Relaxed crystal structures

Cs2VCl6 (Fm-3m), relaxed in r2SCAN:
{"group": "Fm-3m", "cell": {"a": 10.302}, "sites": [["Cs", "8c", 0.25, 0.25, 0.25], ["V", "4a", 0, 0, 0], ["Cl", "24e", 0.2255, 0, 0]]}

RhTi3S6 (R-3), relaxed in r2SCAN:
{"group": "R-3", "cell": {"a": 5.896, "c": 17.199}, "sites": [["Rh", "3a", 0, 0, 0], ["Ti", "3b", 0, 0, 0.5], ["Ti", "6c", 0, 0, 0.171], ["S", "18f", -0.0012, 0.3364, 0.2504]]}
